Relaxed structures: Fm-3m LiBr(100) on R-3m Ba2NF(10-14)

2 cells of LiBr(100) on 1 of Ba2NF(10-14), with [011] along [1-210]; the film is strained by +4.2% and +3.4% in the plane and −2.1% along its normal. The learned potential PET-MAD placed the film on the substrate, for up to three pairs of terminations. DFT then relaxed up to 6 Å on each side of the interface, with the rest of the substrate held and the rest of the film rigid, and the same atoms of each slab alone.

The interface (16 Ba, 14 Br, 8 F, 14 Li and 8 N atoms), relaxed in r2SCAN+rVV10:
60
Lattice="3.9768 0 0 0 8.0153 0 0 0 53.76" pbc="T T F"
Ba 0.005 0.511 7.329
F 2.002 6.34 7.517
Ba 3.97 4.147 7.555
N 1.993 2.205 7.677
F 0.005 0.23 10.124
Ba 1.984 2.364 10.219
N 0 4.272 10.239
Ba 1.987 6.12 10.343
Ba 0 4.276 13.042
F 1.988 2.158 13.123
N 1.988 6.165 13.123
Ba 0 0.039 13.203
N 0 0.123 15.945
F 0 4.131 15.945
Ba 1.988 6.249 15.865
Ba 1.988 2.012 16.026
Ba 0 0.207 18.688
N 1.988 2.096 18.768
Ba 0 3.985 18.849
F 1.988 6.104 18.768
Ba 1.988 2.18 21.511
F 0 0.061 21.591
N 0 4.069 21.591
Ba 1.988 5.958 21.671
Ba 3.97 4.123 24.327
N 1.995 6.013 24.463
F 1.998 2.004 24.617
Ba 0.001 7.891 24.557
F 0.068 3.843 26.99
Ba 1.972 5.988 27.199
N 0.082 7.991 27.234
Ba 1.991 1.842 27.38
Li 0.016 7.877 29.163
Br 3.894 5.661 30.244
Br 3.912 2.076 30.296
Li 1.902 3.926 30.737
Li 3.897 1.723 33.098
Li 3.893 6.003 33.099
Br 1.91 7.869 33.058
Br 1.918 3.87 33.163
Br 3.901 1.855 35.761
Li 1.913 3.859 35.761
Br 3.901 5.863 35.761
Li 1.913 7.867 35.761
Li 3.901 1.855 38.423
Br 1.913 3.859 38.423
Li 3.901 5.863 38.423
Br 1.913 7.867 38.423
Br 3.901 1.855 41.086
Li 1.913 3.859 41.086
Br 3.901 5.863 41.086
Li 1.913 7.867 41.086
Br 1.911 3.855 43.709
Br 1.911 7.862 43.709
Li 3.916 1.865 43.789
Li 3.916 5.873 43.789
Li 1.917 3.863 46.238
Li 1.917 7.87 46.238
Br 3.904 1.851 46.45
Br 3.904 5.859 46.45

The strained slab of Fm-3m LiBr(100) alone (14 Br and 14 Li atoms), relaxed in r2SCAN+rVV10:
28
Lattice="3.9768 0 0 0 8.0153 0 0 0 30.24" pbc="T T F"
Br 0.159 1.813 7.088
Br 3.679 5.826 7.09
Li 2.217 0.116 7.337
Li 1.633 4.123 7.347
Li 0.018 1.907 9.752
Br 1.952 3.813 9.837
Li 3.846 5.927 9.751
Br 1.88 7.818 9.84
Br 3.905 1.837 12.463
Li 1.917 3.841 12.463
Br 3.905 5.844 12.463
Li 1.917 7.848 12.463
Li 3.905 1.837 15.126
Br 1.917 3.841 15.126
Li 3.905 5.844 15.126
Br 1.917 7.848 15.126
Br 3.905 1.837 17.789
Li 1.917 3.841 17.789
Br 3.905 5.844 17.789
Li 1.917 7.848 17.789
Br 1.915 3.836 20.412
Br 1.915 7.844 20.412
Li 3.921 1.847 20.492
Li 3.921 5.854 20.492
Li 1.921 3.844 22.94
Li 1.921 7.852 22.94
Br 3.908 1.833 23.152
Br 3.908 5.84 23.152
